Relaxed surfaces of MgZrHfN3 (C2/m)

Miller indices refer to the conventional cell with roughly a = 5.5 Å, b = 9.6 Å, c = 5.5 Å, beta = 109.4°. A slab's termination, or an adsorbate's site, needn't be the most stable one. Unless it was free, the lattice is the bulk crystal's, which may come from another functional.

A (131) slab (10 Hf, 10 Mg, 30 N and 10 Zr atoms), relaxed in r2SCAN:
60
Lattice="7.1215 0 0 -2.8488 8.5578 0 0 0 24.0566" pbc="T T F"
N 1.058 0.398 7.522
N 5.376 1.719 7.491
N 2.442 3.182 7.53
N -0.295 4.586 7.528
N 1.131 7.5 7.492
Zr 3.233 1.055 7.627
Hf 0.317 2.503 7.632
Mg 4.663 3.932 7.567
Zr 1.773 5.355 7.591
N 3.88 6.094 7.568
Mg -1.049 6.735 7.576
Hf 3.223 8.186 7.648
N 3.234 1.077 9.725
N 0.371 2.483 9.696
N 4.621 3.908 9.724
N 1.816 5.339 9.695
N 3.204 8.175 9.712
Zr 1.086 0.293 9.836
Mg 5.358 1.79 9.796
Hf 2.562 3.223 9.84
Hf 3.957 6.027 9.805
N -1.066 6.77 9.787
Mg 1.081 7.466 9.794
Zr -0.409 4.653 9.859
Hf 3.202 1.071 11.997
N 5.365 1.767 12.032
Mg 0.374 2.492 12.024
N 2.449 3.209 11.994
Zr 4.647 3.922 12.028
Mg 1.799 5.352 12.033
N 3.93 6.076 12.025
N 1.059 7.472 11.981
Zr 3.223 8.201 12.028
N 1.114 0.372 12.076
N -0.275 4.634 12.062
Hf -1.028 6.772 12.06
Zr 2.582 3.191 14.197
Hf -0.389 4.62 14.217
Zr 1.087 7.55 14.22
Mg 1.093 0.378 14.262
N 3.239 1.074 14.269
Hf 5.338 1.816 14.251
N 4.674 3.935 14.333
Mg 3.937 6.053 14.261
N -1.061 6.767 14.331
N 3.242 8.226 14.345
N 0.357 2.504 14.361
N 1.802 5.36 14.36
Hf 1.857 5.34 16.424
Zr -1.06 6.788 16.429
Hf 3.223 8.215 16.408
Mg 3.223 1.108 16.48
N 5.415 1.75 16.489
Zr 0.4 2.488 16.466
N 2.468 3.257 16.529
Mg 4.632 3.912 16.489
N -0.268 4.661 16.526
N 1.115 7.445 16.535
N 1.042 0.343 16.565
N 3.919 6.124 16.566

A (10-1) slab (10 Hf, 10 Mg, 30 N and 10 Zr atoms), relaxed in r2SCAN:
60
Lattice="6.3635 0 0 0 9.5663 0 0 0 24.0664" pbc="T T F"
N 1.663 0 7.532
N 4.687 0 7.542
N 4.725 3.212 7.478
N 4.725 6.354 7.478
Hf 3.184 1.589 7.614
Mg 6.338 1.567 7.569
N 1.601 3.194 7.55
Zr 3.182 4.783 7.646
Zr 6.315 4.783 7.619
N 1.601 6.372 7.55
Hf 3.184 7.978 7.614
Mg 6.338 7.999 7.569
N 3.166 1.627 9.684
N 3.138 4.783 9.743
N 6.357 4.783 9.714
N 3.166 7.939 9.684
Zr 1.537 0 9.834
Zr 4.824 0 9.83
N 6.34 1.64 9.767
Hf 1.535 3.138 9.822
Mg 4.756 3.171 9.802
Hf 1.535 6.429 9.822
Mg 4.756 6.395 9.802
N 6.34 7.927 9.767
N 1.614 0 12.028
N 4.739 0 12.038
Mg 3.177 1.595 12.033
Hf 6.358 1.606 12.033
N 1.606 3.153 12.03
N 4.747 3.153 12.036
Zr 3.177 4.783 12.033
Zr 6.358 4.783 12.033
N 1.606 6.413 12.03
N 4.747 6.413 12.036
Mg 3.177 7.971 12.033
Hf 6.358 7.96 12.033
Zr 1.529 0 14.236
Zr 4.816 0 14.233
Hf 4.818 3.138 14.244
Hf 4.818 6.429 14.244
N 0.013 1.64 14.299
Mg 1.597 3.171 14.264
N 3.215 4.783 14.323
Mg 1.597 6.395 14.264
N 0.013 7.927 14.299
N 3.187 1.627 14.382
N 6.359 4.783 14.352
N 3.187 7.939 14.382
Zr 0.038 4.783 16.447
Zr 3.171 4.783 16.42
N 1.666 0 16.525
N 4.69 0 16.535
Mg 0.015 1.567 16.498
Hf 3.169 1.589 16.453
N 4.752 3.194 16.516
N 4.752 6.372 16.516
Mg 0.015 7.999 16.498
Hf 3.169 7.978 16.453
N 1.628 3.212 16.588
N 1.628 6.354 16.588
